Relaxed crystal structures

SrNpN2 (R-3m), relaxed in r2SCAN:
{"group": "R-3m", "cell": {"a": 3.567, "c": 18.014}, "sites": [["Sr", "3a", 0, 0, 0], ["Np", "3b", 0, 0, 0.5], ["N", "6c", 0, 0, 0.2344]]}

SrUN2 (R-3m), relaxed in r2SCAN:
{"group": "R-3m", "cell": {"a": 3.587, "c": 17.878}, "sites": [["Sr", "3a", 0, 0, 0], ["U", "3b", 0, 0, 0.5], ["N", "6c", 0, 0, 0.2322]]}

SrTaN2 (R-3m), relaxed in r2SCAN:
{"group": "R-3m", "cell": {"a": 3.22, "c": 17.6}, "sites": [["Sr", "3a", 0, 0, 0], ["Ta", "3b", 0, 0, 0.5], ["N", "6c", 0, 0, 0.2315]]}

SrThN2 (R-3m), relaxed in r2SCAN:
{"group": "R-3m", "cell": {"a": 3.725, "c": 18.26}, "sites": [["Sr", "3a", 0, 0, 0], ["Th", "3b", 0, 0, 0.5], ["N", "6c", 0, 0, 0.2368]]}

SrNbN2 (R-3m), relaxed in r2SCAN:
{"group": "R-3m", "cell": {"a": 3.233, "c": 17.588}, "sites": [["Sr", "3a", 0, 0, 0], ["Nb", "3b", 0, 0, 0.5], ["N", "6c", 0, 0, 0.2324]]}

SrPuN2 (R-3m), relaxed in r2SCAN:
{"group": "R-3m", "cell": {"a": 3.592, "c": 17.732}, "sites": [["Sr", "3a", 0, 0, 0], ["Pu", "3b", 0, 0, 0.5], ["N", "6c", 0, 0, 0.2336]]}

SrCeN2 (R-3m), relaxed in HSE06:
{"group": "R-3m", "cell": {"a": 3.607, "c": 17.907}, "sites": [["Sr", "3a", 0, 0, 0], ["Ce", "3b", 0, 0, 0.5], ["N", "6c", 0, 0, 0.235]]}
